Relaxed structures: P42/mnm MoO2(101) on Fm-3m Ag(111)

1 cell of MoO2(101) on 4 of Ag(111), with [010] along [1-21]; the film is strained by +3.0% and +1.8% in the plane and −1.6% along its normal. The learned potential PET-MAD placed the film on the substrate, for up to three pairs of terminations. DFT then relaxed up to 6 Å on each side of the interface, with the rest of the substrate held and the rest of the film rigid, and the same atoms of each slab alone.

The interface (20 Ag, 10 Mo and 20 O atoms), relaxed in r2SCAN+rVV10:
50
Lattice="0 5.0002 0 -5.7737 0 0 0 0 35.84" pbc="T T F"
Ag -5.773 1.666 6.903
Ag -2.886 1.666 6.903
Ag -4.329 4.166 6.903
Ag -1.442 4.166 6.903
Ag -4.329 2.496 9.262
Ag -1.442 2.496 9.262
Ag -5.773 4.996 9.262
Ag -2.886 4.996 9.262
Ag -4.33 0.833 11.612
Ag -1.443 0.833 11.612
Ag -2.887 3.334 11.612
Ag 0 3.334 11.612
Ag -2.902 1.667 13.952
Ag -0.018 1.654 13.957
Ag -4.319 4.174 13.981
Ag -1.439 4.177 13.981
Ag -4.36 2.474 16.241
Ag -1.476 2.498 16.241
Ag -2.859 0.018 16.394
Ag -5.749 4.96 16.393
O -4.906 2.429 18.566
O -2.018 2.559 18.566
Mo -3.504 1.309 18.999
Mo -0.617 3.676 18.998
O -1.499 0.182 19.683
O -4.387 4.806 19.683
O -3.228 2.236 20.764
O -0.342 2.752 20.765
Mo -1.513 1.256 21.48
Mo -4.401 3.732 21.481
O -5.68 0.158 22.008
O -2.794 4.83 22.007
O -1.944 2.335 23.093
O -4.832 2.651 23.094
Mo -0.335 1.244 23.634
Mo -3.221 3.744 23.634
O -4.417 0.233 24.343
O -1.529 4.75 24.338
O -0.32 2.267 25.396
O -3.208 2.719 25.395
Mo -4.388 1.31 26.113
Mo -1.502 3.671 26.112
O -2.796 0.14 26.642
O -5.682 4.842 26.646
O -4.751 2.355 27.817
O -1.866 2.626 27.81
Mo -3.201 1.062 28.25
Mo -0.313 3.915 28.252
O -1.589 0.091 28.943
O -4.475 4.891 28.946

The strained slab of P42/mnm MoO2(101) alone (10 Mo and 20 O atoms), relaxed in r2SCAN+rVV10:
30
Lattice="0 5.0002 0 -5.7737 0 0 0 0 24" pbc="T T F"
O -4.845 2.478 6.817
O -1.958 2.513 6.817
Mo -3.448 1.392 7.353
Mo -0.561 3.599 7.353
O -1.467 0.147 7.926
O -4.354 4.844 7.926
O -3.237 2.28 9.053
O -0.35 2.711 9.053
Mo -1.546 1.23 9.78
Mo -4.433 3.76 9.78
O -5.7 0.153 10.299
O -2.814 4.838 10.298
O -1.968 2.336 11.374
O -4.855 2.654 11.374
Mo -0.361 1.246 11.927
Mo -3.247 3.746 11.927
O -4.443 0.234 12.636
O -1.555 4.752 12.632
O -0.346 2.269 13.69
O -3.234 2.72 13.689
Mo -4.414 1.311 14.407
Mo -1.528 3.673 14.406
O -2.822 0.142 14.936
O -5.708 4.843 14.94
O -4.777 2.356 16.11
O -1.892 2.628 16.104
Mo -3.228 1.064 16.544
Mo -0.339 3.916 16.545
O -1.615 0.092 17.237
O -4.501 4.892 17.24
